Relaxed structures from a DFT study of H at the Σ3 (112)[1-10] symmetric tilt grain boundary in fcc Cu

They can include metastable forms and reference structures, such as a clean host or a free molecule. Learned potentials proposed many of the starting structures, and made any amorphous part.

A periodic cell (Cu232H), relaxed in r2SCAN with the first 20 atoms held:
233
Lattice="5.0567 6.1932 0 -5.0567 6.1932 0 0 0 42.5377" pbc="T T T"
Cu 0 0.061 0.922
Cu -1.264 4.151 0.874
Cu 1.264 4.15 0.874
Cu -2.528 6.254 0.922
Cu 0 6.254 0.922
Cu 2.528 6.254 0.922
Cu -1.264 10.344 0.874
Cu 1.264 10.344 0.874
Cu -2.529 3.63 40.982
Cu 0 3.63 40.982
Cu 2.529 3.63 40.982
Cu 0 9.823 40.982
Cu -3.793 5.758 41.424
Cu -1.264 5.758 41.424
Cu 1.264 5.758 41.424
Cu 3.793 5.758 41.424
Cu -1.264 1.926 42.401
Cu 1.264 1.926 42.401
Cu -1.264 8.119 42.401
Cu 1.264 8.119 42.401
Cu 0.002 2.331 2.024
Cu -2.526 8.524 2.024
Cu 0.002 8.524 2.024
Cu 2.53 8.525 2.024
Cu -3.79 6.586 2.959
Cu -1.262 6.586 2.959
Cu 1.266 6.586 2.959
Cu 3.795 6.586 2.959
Cu -2.525 4.501 3.233
Cu 0.004 4.501 3.233
Cu 2.532 4.501 3.233
Cu 0.004 10.694 3.233
Cu -1.261 2.543 4.209
Cu 1.268 2.543 4.209
Cu -1.261 8.736 4.209
Cu 1.268 8.736 4.209
Cu 0.003 0.497 5.031
Cu -2.526 6.691 5.032
Cu 0.003 6.69 5.031
Cu 2.531 6.69 5.032
Cu -1.262 4.626 5.553
Cu 1.266 4.626 5.553
Cu -1.262 10.819 5.552
Cu 1.266 10.82 5.552
Cu 0.002 2.594 6.396
Cu -2.526 8.788 6.396
Cu 0.002 8.787 6.396
Cu 2.53 8.787 6.396
Cu -3.792 6.719 7.158
Cu -1.263 6.718 7.157
Cu 1.265 6.718 7.157
Cu 3.794 6.719 7.158
Cu -2.529 4.659 7.799
Cu 0 4.659 7.799
Cu 2.528 4.659 7.799
Cu -0.001 10.852 7.798
Cu -1.265 2.607 8.582
Cu 1.264 2.607 8.582
Cu -1.264 8.8 8.582
Cu 1.264 8.8 8.582
Cu -0.001 0.542 9.32
Cu -2.529 6.735 9.319
Cu -0.001 6.735 9.32
Cu 2.527 6.734 9.319
Cu -3.796 4.675 10.01
Cu -1.267 4.675 10.011
Cu 1.262 4.675 10.011
Cu 3.791 4.675 10.01
Cu -0.002 2.617 10.769
Cu -2.53 8.81 10.769
Cu -0.002 8.811 10.771
Cu 2.526 8.811 10.769
Cu -3.795 6.748 11.498
Cu -1.268 6.749 11.499
Cu 1.262 6.749 11.499
Cu 3.789 6.748 11.498
Cu -2.534 4.686 12.205
Cu -0.004 4.687 12.204
Cu 2.526 4.687 12.205
Cu -0.004 10.88 12.206
Cu -1.269 2.627 12.961
Cu 1.26 2.627 12.961
Cu -1.268 8.821 12.966
Cu 1.26 8.821 12.966
Cu -0.005 0.566 13.678
Cu -2.533 6.76 13.682
Cu -0.005 6.761 13.682
Cu 2.523 6.761 13.682
Cu -3.799 4.697 14.394
Cu -1.272 4.698 14.387
Cu 1.26 4.698 14.387
Cu 3.788 4.697 14.394
Cu -0.006 2.636 15.161
Cu -2.535 8.832 15.168
Cu -0.006 8.83 15.174
Cu 2.523 8.832 15.168
Cu -3.803 6.777 15.859
Cu -1.274 6.774 15.863
Cu 1.26 6.774 15.863
Cu 3.789 6.777 15.859
Cu -2.538 4.707 16.567
Cu -0.008 4.7 16.552
Cu 2.522 4.707 16.567
Cu -0.008 10.901 16.569
Cu -1.267 2.649 17.392
Cu 1.25 2.649 17.392
Cu -1.275 8.843 17.399
Cu 1.258 8.844 17.4
Cu -0.009 0.596 18.032
Cu -2.554 6.796 18.023
Cu -0.009 6.807 18.011
Cu 2.536 6.797 18.024
Cu -3.805 4.713 18.736
Cu -1.303 4.688 18.732
Cu 1.284 4.688 18.732
Cu 3.787 4.712 18.736
H -0.01 5.757 19.411
Cu -0.01 2.671 19.715
Cu -2.539 8.879 19.704
Cu -0.009 8.898 19.713
Cu 2.52 8.879 19.705
Cu -3.804 6.741 20.162
Cu 3.785 6.741 20.163
Cu -1.3 6.766 20.173
Cu 1.281 6.766 20.172
Cu -1.277 10.585 21.132
Cu 1.255 10.585 21.133
Cu -1.287 4.371 21.155
Cu 1.266 4.371 21.156
Cu -1.274 2.149 22.135
Cu 1.25 2.149 22.136
Cu -1.275 8.351 22.122
Cu 1.251 8.351 22.123
Cu -0.011 0.049 22.214
Cu -2.54 6.245 22.218
Cu -0.011 6.248 22.228
Cu 2.517 6.245 22.218
Cu -2.546 3.962 23.303
Cu -0.012 3.963 23.301
Cu 2.521 3.962 23.303
Cu -0.012 10.159 23.295
Cu -3.806 5.896 24.25
Cu 3.781 5.896 24.25
Cu -1.279 5.893 24.253
Cu 1.254 5.893 24.253
Cu -0.014 1.79 24.501
Cu -2.541 7.983 24.498
Cu -0.014 7.984 24.496
Cu 2.515 7.983 24.498
Cu -1.278 3.741 25.488
Cu 1.251 3.74 25.488
Cu -1.276 9.935 25.488
Cu 1.249 9.935 25.488
Cu -2.542 5.787 26.319
Cu -0.012 5.787 26.319
Cu 2.517 5.787 26.319
Cu -0.012 11.98 26.319
Cu -1.275 1.66 26.828
Cu 1.253 1.66 26.828
Cu -1.276 7.854 26.827
Cu 1.253 7.854 26.827
Cu -2.54 3.692 27.676
Cu -0.011 3.692 27.677
Cu 2.518 3.692 27.676
Cu -0.011 9.885 27.676
Cu -3.803 5.765 28.442
Cu -1.275 5.765 28.441
Cu 1.254 5.765 28.441
Cu 3.783 5.765 28.442
Cu -0.009 1.633 29.08
Cu -2.537 7.826 29.079
Cu -0.009 7.826 29.078
Cu 2.52 7.827 29.079
Cu -1.273 3.687 29.863
Cu 1.256 3.687 29.863
Cu -1.273 9.88 29.863
Cu 1.255 9.88 29.863
Cu -2.536 5.756 30.603
Cu -0.007 5.756 30.602
Cu 2.521 5.756 30.603
Cu -0.008 11.949 30.603
Cu -1.27 1.624 31.294
Cu 1.258 1.624 31.293
Cu -1.27 7.817 31.293
Cu 1.258 7.818 31.293
Cu -2.535 3.684 32.051
Cu -0.006 3.684 32.051
Cu 2.522 3.684 32.051
Cu -0.006 9.878 32.051
Cu -3.798 5.748 32.781
Cu -1.27 5.748 32.781
Cu 1.259 5.748 32.781
Cu 3.787 5.748 32.781
Cu -0.004 1.619 33.489
Cu -2.532 7.812 33.488
Cu -0.004 7.812 33.488
Cu 2.524 7.812 33.489
Cu -1.268 3.68 34.245
Cu 1.26 3.68 34.245
Cu -1.268 9.874 34.246
Cu 1.26 9.873 34.246
Cu -2.532 5.743 34.964
Cu -0.003 5.743 34.963
Cu 2.525 5.743 34.964
Cu -0.003 11.936 34.964
Cu -1.267 1.615 35.675
Cu 1.262 1.615 35.675
Cu -1.267 7.809 35.675
Cu 1.262 7.809 35.675
Cu -2.531 3.677 36.451
Cu -0.002 3.677 36.451
Cu 2.526 3.677 36.451
Cu -0.002 9.87 36.451
Cu -3.794 5.734 37.142
Cu -1.266 5.734 37.142
Cu 1.263 5.734 37.142
Cu 3.791 5.734 37.142
Cu 0 1.612 37.85
Cu -2.529 7.805 37.85
Cu 0 7.805 37.85
Cu 2.528 7.805 37.851
Cu -1.264 3.671 38.678
Cu 1.264 3.671 38.678
Cu -1.264 9.864 38.678
Cu 1.264 9.864 38.678
Cu -2.528 5.723 39.305
Cu 0 5.722 39.305
Cu 2.529 5.722 39.305
Cu 0 11.916 39.305
Cu -1.263 1.608 40.012
Cu 1.266 1.608 40.012
Cu -1.263 7.801 40.012
Cu 1.266 7.801 40.012

A periodic cell (Cu232H), relaxed in r2SCAN with the first 20 atoms held:
233
Lattice="5.0567 6.1932 0 -5.0567 6.1932 0 0 0 42.5377" pbc="T T T"
Cu 0 0.061 0.922
Cu -1.264 4.151 0.874
Cu 1.264 4.15 0.874
Cu -2.528 6.254 0.922
Cu 0 6.254 0.922
Cu 2.528 6.254 0.922
Cu -1.264 10.344 0.874
Cu 1.264 10.344 0.874
Cu -2.529 3.63 40.982
Cu 0 3.63 40.982
Cu 2.529 3.63 40.982
Cu 0 9.823 40.982
Cu -3.793 5.758 41.424
Cu -1.264 5.758 41.424
Cu 1.264 5.758 41.424
Cu 3.793 5.758 41.424
Cu -1.264 1.926 42.401
Cu 1.264 1.926 42.401
Cu -1.264 8.119 42.401
Cu 1.264 8.119 42.401
Cu 0.001 2.329 2.024
Cu -2.527 8.522 2.024
Cu 0.002 8.522 2.024
Cu 2.53 8.522 2.024
Cu -3.791 6.58 2.957
Cu -1.263 6.58 2.957
Cu 1.266 6.58 2.957
Cu 3.794 6.58 2.957
Cu -2.525 4.495 3.237
Cu 0.003 4.495 3.237
Cu 2.531 4.495 3.236
Cu 0.003 10.688 3.237
Cu -1.262 2.533 4.209
Cu 1.267 2.533 4.209
Cu -1.262 8.726 4.209
Cu 1.267 8.726 4.209
Cu 0.002 0.484 5.029
Cu -2.527 6.677 5.029
Cu 0.001 6.677 5.029
Cu 2.53 6.677 5.029
Cu -1.263 4.612 5.555
Cu 1.265 4.613 5.554
Cu -1.264 10.806 5.555
Cu 1.265 10.806 5.554
Cu 0.001 2.578 6.395
Cu -2.528 8.771 6.395
Cu 0.001 8.771 6.395
Cu 2.529 8.771 6.395
Cu -3.793 6.7 7.157
Cu -1.265 6.7 7.156
Cu 1.263 6.701 7.156
Cu 3.792 6.701 7.156
Cu -2.531 4.64 7.799
Cu -0.002 4.64 7.799
Cu 2.526 4.64 7.799
Cu -0.002 10.834 7.799
Cu -1.267 2.587 8.58
Cu 1.262 2.587 8.58
Cu -1.266 8.78 8.58
Cu 1.262 8.78 8.58
Cu -0.004 0.52 9.319
Cu -2.531 6.713 9.319
Cu -0.003 6.713 9.318
Cu 2.525 6.713 9.318
Cu -3.798 4.653 10.009
Cu -1.269 4.653 10.009
Cu 1.259 4.653 10.011
Cu 3.787 4.653 10.009
Cu -0.005 2.594 10.767
Cu -2.533 8.787 10.767
Cu -0.004 8.787 10.767
Cu 2.523 8.787 10.767
Cu -3.798 6.724 11.495
Cu -1.27 6.723 11.497
Cu 1.258 6.724 11.498
Cu 3.786 6.724 11.497
Cu -2.536 4.661 12.203
Cu -0.008 4.661 12.204
Cu 2.522 4.661 12.204
Cu -0.007 10.854 12.203
Cu -1.272 2.599 12.96
Cu 1.257 2.601 12.958
Cu -1.271 8.793 12.96
Cu 1.257 8.793 12.961
Cu -0.008 0.539 13.678
Cu -2.537 6.732 13.678
Cu -0.008 6.732 13.682
Cu 2.52 6.732 13.682
Cu -3.802 4.668 14.387
Cu -1.275 4.669 14.388
Cu 1.255 4.67 14.388
Cu 3.785 4.669 14.389
Cu -0.011 2.609 15.158
Cu -2.537 8.802 15.159
Cu -0.009 8.801 15.165
Cu 2.518 8.801 15.165
Cu -3.803 6.744 15.858
Cu -1.277 6.745 15.859
Cu 1.254 6.744 15.864
Cu 3.785 6.745 15.859
Cu -2.544 4.676 16.563
Cu -0.019 4.675 16.561
Cu 2.525 4.675 16.562
Cu -0.008 10.87 16.564
Cu -1.278 2.613 17.382
Cu 1.252 2.611 17.366
Cu -1.275 8.806 17.383
Cu 1.252 8.809 17.387
Cu -0.009 0.558 18.032
Cu -2.544 6.751 18.032
Cu -0.017 6.764 18.03
Cu 2.521 6.764 18.03
Cu -3.805 4.665 18.736
Cu -1.295 4.666 18.728
Cu 1.252 4.734 18.692
Cu 3.798 4.667 18.729
Cu -0.098 2.572 19.705
Cu -2.457 8.765 19.706
Cu 0.002 8.833 19.704
Cu 2.5 8.834 19.704
H 1.25 3.508 19.791
Cu -3.806 6.683 20.167
Cu -1.261 6.676 20.162
Cu 1.251 6.717 20.172
Cu 3.762 6.676 20.163
Cu -1.295 4.341 21.139
Cu -1.261 10.534 21.139
Cu 1.25 10.528 21.136
Cu 1.251 4.361 21.201
Cu -1.277 2.114 22.14
Cu -1.281 8.307 22.14
Cu 1.249 2.092 22.213
Cu -2.54 6.2 22.203
Cu -0.017 6.207 22.216
Cu 2.517 6.207 22.216
Cu 5.04 6.2 22.203
Cu 1.25 8.308 22.153
Cu -2.546 3.936 23.306
Cu -0.024 3.932 23.315
Cu 2.522 3.932 23.316
Cu -0.013 10.129 23.307
Cu -3.808 5.882 24.239
Cu -1.284 5.879 24.246
Cu 1.249 5.875 24.246
Cu 3.781 5.879 24.247
Cu -0.019 1.771 24.54
Cu -2.542 7.963 24.54
Cu -0.016 7.964 24.514
Cu 2.512 7.964 24.514
Cu -1.284 3.735 25.497
Cu 1.248 3.734 25.5
Cu -1.277 9.928 25.497
Cu 1.248 9.928 25.494
Cu -2.546 5.788 26.317
Cu -0.017 5.785 26.315
Cu 2.515 5.785 26.315
Cu -0.013 11.981 26.317
Cu -1.28 1.658 26.845
Cu -1.277 7.851 26.846
Cu 1.25 7.852 26.839
Cu 1.25 1.659 26.851
Cu -2.543 3.694 27.683
Cu -0.015 3.694 27.685
Cu 2.516 3.694 27.685
Cu -0.013 9.887 27.683
Cu -3.805 5.766 28.446
Cu -1.277 5.766 28.443
Cu 1.251 5.766 28.442
Cu 3.78 5.766 28.443
Cu -0.012 1.634 29.091
Cu -2.539 7.827 29.091
Cu -0.01 7.827 29.088
Cu 2.517 7.827 29.089
Cu -1.276 3.689 29.869
Cu 1.253 3.689 29.869
Cu -1.275 9.882 29.869
Cu 1.253 9.882 29.868
Cu -2.538 5.756 30.607
Cu -0.01 5.756 30.606
Cu 2.518 5.756 30.606
Cu -0.01 11.95 30.607
Cu -1.273 1.625 31.3
Cu 1.256 1.624 31.3
Cu -1.272 7.818 31.3
Cu 1.256 7.817 31.3
Cu -2.537 3.685 32.056
Cu -0.008 3.685 32.056
Cu 2.52 3.685 32.056
Cu -0.008 9.878 32.056
Cu -3.8 5.748 32.785
Cu -1.271 5.748 32.785
Cu 1.257 5.748 32.784
Cu 3.785 5.748 32.785
Cu -0.006 1.619 33.493
Cu -2.534 7.812 33.493
Cu -0.006 7.812 33.493
Cu 2.522 7.812 33.493
Cu -1.27 3.68 34.249
Cu 1.258 3.68 34.249
Cu -1.27 9.873 34.249
Cu 1.258 9.873 34.25
Cu -2.533 5.743 34.967
Cu -0.005 5.743 34.966
Cu 2.524 5.743 34.966
Cu -0.005 11.936 34.967
Cu -1.268 1.615 35.678
Cu 1.26 1.615 35.678
Cu -1.268 7.808 35.678
Cu 1.26 7.808 35.678
Cu -2.532 3.676 36.454
Cu -0.004 3.676 36.453
Cu 2.525 3.676 36.453
Cu -0.004 9.87 36.454
Cu -3.795 5.734 37.144
Cu -1.267 5.734 37.144
Cu 1.262 5.734 37.144
Cu 3.79 5.734 37.144
Cu -0.002 1.611 37.852
Cu -2.53 7.805 37.852
Cu -0.002 7.805 37.852
Cu 2.527 7.804 37.852
Cu -1.265 3.67 38.68
Cu 1.263 3.67 38.679
Cu -1.265 9.863 38.68
Cu 1.263 9.863 38.68
Cu -2.529 5.722 39.306
Cu 0 5.722 39.306
Cu 2.528 5.722 39.306
Cu -0.001 11.915 39.306
Cu -1.263 1.607 40.013
Cu 1.265 1.607 40.013
Cu -1.263 7.8 40.013
Cu 1.265 7.8 40.012

A periodic cell (Cu232H), relaxed in r2SCAN with the first 20 atoms held:
233
Lattice="5.0567 6.1932 0 -5.0567 6.1932 0 0 0 42.5377" pbc="T T T"
Cu 0 0.061 0.922
Cu -1.264 4.151 0.874
Cu 1.264 4.15 0.874
Cu -2.528 6.254 0.922
Cu 0 6.254 0.922
Cu 2.528 6.254 0.922
Cu -1.264 10.344 0.874
Cu 1.264 10.344 0.874
Cu -2.529 3.63 40.982
Cu 0 3.63 40.982
Cu 2.529 3.63 40.982
Cu 0 9.823 40.982
Cu -3.793 5.758 41.424
Cu -1.264 5.758 41.424
Cu 1.264 5.758 41.424
Cu 3.793 5.758 41.424
Cu -1.264 1.926 42.401
Cu 1.264 1.926 42.401
Cu -1.264 8.119 42.401
Cu 1.264 8.119 42.401
Cu 0.001 2.329 2.024
Cu -2.527 8.522 2.024
Cu 0.001 8.522 2.025
Cu 2.53 8.522 2.024
Cu -3.791 6.579 2.958
Cu -1.262 6.579 2.958
Cu 1.266 6.579 2.958
Cu 3.794 6.579 2.958
Cu -2.525 4.494 3.238
Cu 0.003 4.494 3.238
Cu 2.531 4.494 3.238
Cu 0.003 10.687 3.238
Cu -1.262 2.532 4.21
Cu 1.266 2.532 4.21
Cu -1.262 8.725 4.21
Cu 1.267 8.725 4.21
Cu 0.001 0.481 5.031
Cu -2.527 6.674 5.03
Cu 0.001 6.675 5.03
Cu 2.53 6.675 5.03
Cu -1.264 4.61 5.557
Cu 1.265 4.61 5.556
Cu -1.264 10.803 5.556
Cu 1.265 10.803 5.556
Cu 0 2.575 6.397
Cu -2.528 8.769 6.397
Cu 0 8.768 6.397
Cu 2.529 8.769 6.397
Cu -3.793 6.698 7.158
Cu -1.265 6.698 7.158
Cu 1.263 6.698 7.158
Cu 3.791 6.698 7.158
Cu -2.531 4.638 7.802
Cu -0.003 4.637 7.802
Cu 2.526 4.637 7.802
Cu -0.003 10.831 7.801
Cu -1.267 2.584 8.583
Cu 1.261 2.584 8.583
Cu -1.267 8.777 8.582
Cu 1.261 8.777 8.582
Cu -0.004 0.517 9.321
Cu -2.531 6.71 9.321
Cu -0.004 6.71 9.321
Cu 2.524 6.71 9.321
Cu -1.269 4.649 10.013
Cu 1.259 4.649 10.013
Cu 3.788 4.649 10.012
Cu 1.259 10.843 10.012
Cu -0.005 2.59 10.771
Cu -2.533 8.783 10.77
Cu -0.005 8.783 10.769
Cu 2.523 8.783 10.77
Cu -3.798 6.72 11.499
Cu -1.27 6.72 11.501
Cu 1.257 6.72 11.501
Cu 3.786 6.72 11.499
Cu -2.537 4.657 12.206
Cu -0.007 4.657 12.208
Cu 2.522 4.657 12.206
Cu -0.007 10.85 12.207
Cu -1.273 2.596 12.963
Cu 1.257 2.596 12.963
Cu -1.271 8.789 12.964
Cu 1.256 8.789 12.964
Cu -0.009 0.534 13.68
Cu -2.537 6.728 13.682
Cu -0.008 6.728 13.687
Cu 2.52 6.728 13.683
Cu -3.802 4.663 14.393
Cu -1.275 4.665 14.392
Cu 1.256 4.665 14.392
Cu 3.783 4.664 14.394
Cu -0.01 2.604 15.164
Cu -2.537 8.796 15.166
Cu -0.01 8.798 15.171
Cu 2.517 8.796 15.165
Cu -3.805 6.739 15.861
Cu -1.276 6.74 15.864
Cu 1.254 6.741 15.864
Cu 3.783 6.739 15.861
Cu -2.542 4.671 16.568
Cu -0.012 4.67 16.567
Cu 2.518 4.671 16.568
Cu -0.012 10.867 16.571
Cu -1.281 2.604 17.381
Cu 1.256 2.605 17.382
Cu -1.278 8.806 17.392
Cu 1.253 8.806 17.392
Cu -0.013 0.56 18.034
Cu -2.543 6.753 18.033
Cu -0.013 6.763 18.03
Cu 2.517 6.753 18.033
Cu -1.31 4.676 18.721
Cu 1.284 4.677 18.722
Cu 3.786 4.666 18.737
Cu 1.245 10.859 18.737
Cu -0.014 2.585 19.695
Cu -2.53 8.827 19.696
Cu -0.014 8.835 19.703
Cu 2.502 8.827 19.697
H -0.014 4.3 19.916
Cu -3.803 6.697 20.163
Cu -1.284 6.725 20.164
Cu 1.256 6.725 20.164
Cu 3.775 6.697 20.163
Cu -1.275 10.53 21.131
Cu 1.245 10.531 21.131
Cu -1.311 4.33 21.155
Cu 1.281 4.33 21.156
Cu -1.281 8.307 22.144
Cu 1.25 8.307 22.144
Cu -1.281 2.099 22.166
Cu 1.25 2.099 22.168
Cu -2.541 6.198 22.203
Cu -0.015 6.211 22.21
Cu 2.511 6.198 22.203
Cu 5.041 6.196 22.201
Cu -2.547 3.93 23.304
Cu -0.016 3.93 23.309
Cu 2.515 3.93 23.304
Cu -0.016 10.126 23.302
Cu -3.81 5.878 24.238
Cu -1.281 5.873 24.24
Cu 1.249 5.874 24.24
Cu 3.777 5.878 24.238
Cu -0.017 1.768 24.528
Cu -2.543 7.96 24.523
Cu -0.017 7.962 24.516
Cu 2.51 7.96 24.522
Cu -1.282 3.731 25.494
Cu 1.249 3.731 25.494
Cu -1.28 9.925 25.49
Cu 1.248 9.926 25.49
Cu -2.545 5.784 26.312
Cu -0.015 5.783 26.31
Cu 2.514 5.784 26.312
Cu -0.015 11.978 26.312
Cu -1.279 1.655 26.841
Cu 1.251 1.655 26.842
Cu -1.278 7.849 26.84
Cu 1.249 7.849 26.84
Cu -2.544 3.691 27.68
Cu -0.014 3.691 27.68
Cu 2.515 3.691 27.68
Cu -0.014 9.885 27.677
Cu -3.806 5.763 28.44
Cu -1.277 5.763 28.439
Cu 1.251 5.763 28.439
Cu 3.779 5.763 28.44
Cu -0.011 1.631 29.086
Cu -2.54 7.824 29.087
Cu -0.011 7.825 29.085
Cu 2.517 7.824 29.087
Cu -1.275 3.686 29.865
Cu 1.253 3.686 29.865
Cu -1.275 9.879 29.865
Cu 1.253 9.879 29.865
Cu -2.538 5.753 30.602
Cu -0.01 5.754 30.602
Cu 2.518 5.753 30.603
Cu -0.01 11.947 30.603
Cu -1.273 1.622 31.297
Cu 1.255 1.622 31.297
Cu -1.273 7.815 31.297
Cu 1.255 7.815 31.297
Cu -2.537 3.682 32.053
Cu -0.009 3.683 32.053
Cu 2.52 3.682 32.053
Cu -0.009 9.876 32.053
Cu -3.8 5.746 32.782
Cu -1.272 5.746 32.782
Cu 1.257 5.746 32.782
Cu 3.785 5.746 32.782
Cu -0.006 1.617 33.492
Cu -2.535 7.81 33.491
Cu -0.006 7.81 33.491
Cu 2.522 7.81 33.491
Cu -1.27 3.678 34.247
Cu 1.258 3.678 34.247
Cu -1.27 9.872 34.247
Cu 1.258 9.872 34.247
Cu -2.533 5.741 34.964
Cu -0.005 5.741 34.964
Cu 2.524 5.741 34.965
Cu -0.005 11.934 34.964
Cu -1.268 1.613 35.677
Cu 1.26 1.613 35.677
Cu -1.268 7.807 35.676
Cu 1.26 7.807 35.676
Cu -2.532 3.675 36.452
Cu -0.004 3.675 36.452
Cu 2.525 3.675 36.452
Cu -0.004 9.868 36.452
Cu -3.795 5.733 37.143
Cu -1.267 5.733 37.143
Cu 1.262 5.733 37.143
Cu 3.79 5.733 37.143
Cu -0.001 1.61 37.851
Cu -2.53 7.804 37.851
Cu -0.002 7.804 37.851
Cu 2.527 7.803 37.851
Cu -1.265 3.67 38.679
Cu 1.263 3.67 38.679
Cu -1.265 9.863 38.679
Cu 1.263 9.863 38.679
Cu -2.529 5.721 39.306
Cu 0 5.721 39.306
Cu 2.528 5.721 39.306
Cu 0 11.915 39.306
Cu -1.264 1.607 40.012
Cu 1.265 1.607 40.012
Cu -1.263 7.8 40.012
Cu 1.265 7.8 40.012
